Relaxed structures: Hf5ZrSe8

A uniaxial stress strained Hf5ZrSe8 along [001]. Positive strain is tensile. Indices refer to the conventional cell of the ordered crystal (P1). The atoms and the rest of the lattice relaxed, so that the only stress is the imposed one.

Hf5ZrSe8 (P1), -1% uniaxial strain along [001], relaxed in r2SCAN (VASP):
14
Lattice="1.7536 -7.097 0.0001 3.4122 2.7414 -5.8686 3.9413 -2.7792 5.9012" pbc="T T T"
Hf 4.285 -0.803 -5.865
Se 3.797 -2.804 -4.079
Se 2.922 0.721 -4.077
Se 5.193 -0.586 -1.398
Se 6.043 -4.142 -1.349
Hf 4.649 -6.397 -1.175
Hf 3.76 -2.798 -1.189
Hf 7.34 -0.046 0.034
Hf 5.354 -4.323 1.23
Zr 4.461 -0.75 1.213
Se 3.894 -6.522 1.387
Se 3.055 -3.026 1.374
Se 6.213 -7.861 4.142
Se 5.32 -4.316 4.113

Hf5ZrSe8 (P1), -1% uniaxial strain along [001], relaxed in PBEsol (VASP):
14
Lattice="1.7197 -6.9592 -0.0006 3.4071 2.7027 -5.8112 3.9081 -2.714 5.8397" pbc="T T T"
Hf 4.264 -0.774 -5.808
Se 3.786 -2.737 -4.01
Se 2.93 0.726 -4.007
Se 6.015 -4.041 -1.36
Se 5.168 -0.555 -1.394
Hf 4.589 -6.255 -1.178
Hf 3.723 -2.747 -1.184
Hf 7.303 -0.018 0.03
Hf 5.317 -4.214 1.218
Zr 4.447 -0.724 1.21
Se 3.849 -6.394 1.385
Se 3.013 -2.957 1.38
Se 5.258 -4.222 4.04
Se 6.129 -7.699 4.062

Hf5ZrSe8 (P1), -0.5% uniaxial strain along [001], relaxed in r2SCAN (VASP):
14
Lattice="1.7571 -7.0816 0.0004 3.4412 2.741 -5.8679 3.9493 -2.7734 5.8884" pbc="T T T"
Hf 4.316 -0.798 -5.864
Se 3.818 -2.794 -4.081
Se 2.941 0.723 -4.081
Se 6.071 -4.125 -1.352
Se 5.221 -0.577 -1.401
Hf 4.672 -6.381 -1.18
Hf 3.78 -2.788 -1.193
Hf 7.376 -0.039 0.022
Hf 5.374 -4.312 1.223
Zr 4.479 -0.746 1.206
Se 3.907 -6.511 1.378
Se 3.066 -3.022 1.365
Se 6.236 -7.842 4.132
Se 5.34 -4.306 4.104

Hf5ZrSe8 (P1), -0.5% uniaxial strain along [001], relaxed in PBEsol (VASP):
14
Lattice="1.7226 -6.9432 -0.0001 3.4381 2.703 -5.8126 3.914 -2.7084 5.8267" pbc="T T T"
Hf 4.296 -0.765 -5.809
Se 3.81 -2.725 -4.014
Se 2.952 0.729 -4.011
Se 6.043 -4.024 -1.363
Se 5.194 -0.547 -1.398
Hf 4.609 -6.237 -1.184
Hf 3.742 -2.738 -1.19
Hf 7.34 -0.013 0.016
Hf 5.338 -4.201 1.21
Zr 4.467 -0.719 1.203
Se 3.863 -6.381 1.375
Se 3.025 -2.951 1.37
Se 5.275 -4.212 4.03
Se 6.146 -7.681 4.052

Hf5ZrSe8 (P1), +0.5% uniaxial strain along [001], relaxed in r2SCAN (VASP):
14
Lattice="1.7616 -7.0456 0.0005 3.4992 2.7391 -5.8667 3.9656 -2.7581 5.864" pbc="T T T"
Hf 4.378 -0.785 -5.862
Se 3.858 -2.771 -4.084
Se 2.98 0.728 -4.087
Se 6.128 -4.088 -1.357
Se 5.276 -0.558 -1.407
Hf 4.715 -6.341 -1.189
Hf 3.82 -2.766 -1.201
Hf 7.449 -0.021 -0.001
Hf 5.411 -4.284 1.208
Zr 4.516 -0.737 1.191
Se 3.086 -3.007 1.349
Se 3.931 -6.482 1.361
Se 6.277 -7.798 4.111
Se 5.377 -4.279 4.086

Hf5ZrSe8 (P1), +0.5% uniaxial strain along [001], relaxed in PBEsol (VASP):
14
Lattice="1.7294 -6.9127 0.001 3.5005 2.7042 -5.8162 3.9256 -2.6984 5.8004" pbc="T T T"
Hf 4.363 -0.75 -5.812
Se 3.859 -2.703 -4.022
Se 2.997 0.736 -4.021
Se 6.097 -3.991 -1.37
Se 5.245 -0.53 -1.405
Hf 4.65 -6.204 -1.197
Hf 3.779 -2.719 -1.204
Hf 7.414 0 -0.014
Hf 5.38 -4.178 1.195
Zr 4.507 -0.711 1.187
Se 3.051 -2.941 1.349
Se 3.893 -6.358 1.354
Se 6.182 -7.646 4.032
Se 5.307 -4.192 4.009

Hf5ZrSe8 (P1), +1% uniaxial strain along [001], relaxed in r2SCAN (VASP):
14
Lattice="1.7655 -7.0312 0.0009 3.527 2.7388 -5.866 3.9748 -2.7527 5.8523" pbc="T T T"
Hf 4.407 -0.775 -5.862
Se 3.878 -2.761 -4.088
Se 2.997 0.73 -4.088
Se 6.157 -4.072 -1.36
Se 5.304 -0.55 -1.408
Hf 4.738 -6.325 -1.192
Hf 3.84 -2.756 -1.206
Hf 7.487 -0.02 -0.012
Hf 5.431 -4.274 1.201
Zr 4.533 -0.734 1.186
Se 3.098 -3.003 1.34
Se 3.944 -6.471 1.353
Se 6.3 -7.78 4.103
Se 5.399 -4.269 4.076

Hf5ZrSe8 (P1), +1% uniaxial strain along [001], relaxed in PBEsol (VASP):
14
Lattice="1.7327 -6.8985 0.0012 3.5326 2.7052 -5.8182 3.9304 -2.6937 5.7859" pbc="T T T"
Hf 4.397 -0.743 -5.814
Se 3.884 -2.692 -4.027
Se 3.021 0.739 -4.026
Se 6.123 -3.976 -1.374
Se 5.272 -0.522 -1.41
Hf 4.671 -6.188 -1.205
Hf 3.798 -2.71 -1.212
Hf 7.451 0.006 -0.031
Hf 5.401 -4.167 1.187
Zr 4.526 -0.707 1.178
Se 3.907 -6.346 1.343
Se 3.064 -2.935 1.337
Se 6.2 -7.63 4.02
Se 5.322 -4.183 3.998

Hf5ZrSe8 (P1), +1% uniaxial strain along [001], other dimensions held, relaxed in r2SCAN (VASP):
14
Lattice="1.7765 -7.063 0.0008 3.5056 2.7401 -5.8666 3.9963 -2.7659 5.8751" pbc="T T T"
Hf 4.392 -0.792 -5.862
Se 3.865 -2.783 -4.089
Se 2.979 0.723 -4.092
Se 5.302 -0.559 -1.395
Se 6.159 -4.098 -1.344
Hf 4.748 -6.361 -1.184
Hf 3.843 -2.771 -1.198
Hf 7.486 -0.029 0.01
Hf 5.44 -4.303 1.217
Zr 4.535 -0.742 1.199
Se 3.107 -3.022 1.348
Se 3.957 -6.505 1.36
Se 6.331 -7.817 4.128
Se 5.422 -4.291 4.102

Hf5ZrSe8 (P1), +1% uniaxial strain along [001], other dimensions held, relaxed in PBEsol (VASP):
14
Lattice="1.7431 -6.9277 0.0005 3.5041 2.7036 -5.8141 3.9589 -2.7032 5.8133" pbc="T T T"
Hf 4.373 -0.757 -5.81
Se 3.86 -2.715 -4.027
Se 2.991 0.73 -4.024
Se 6.128 -3.999 -1.355
Se 5.273 -0.531 -1.392
Hf 4.683 -6.22 -1.192
Hf 3.804 -2.725 -1.2
Hf 7.451 -0.007 0.001
Hf 5.406 -4.192 1.205
Zr 4.525 -0.716 1.197
Se 3.07 -2.953 1.347
Se 3.916 -6.377 1.355
Se 5.356 -4.2 4.028
Se 6.24 -7.661 4.051
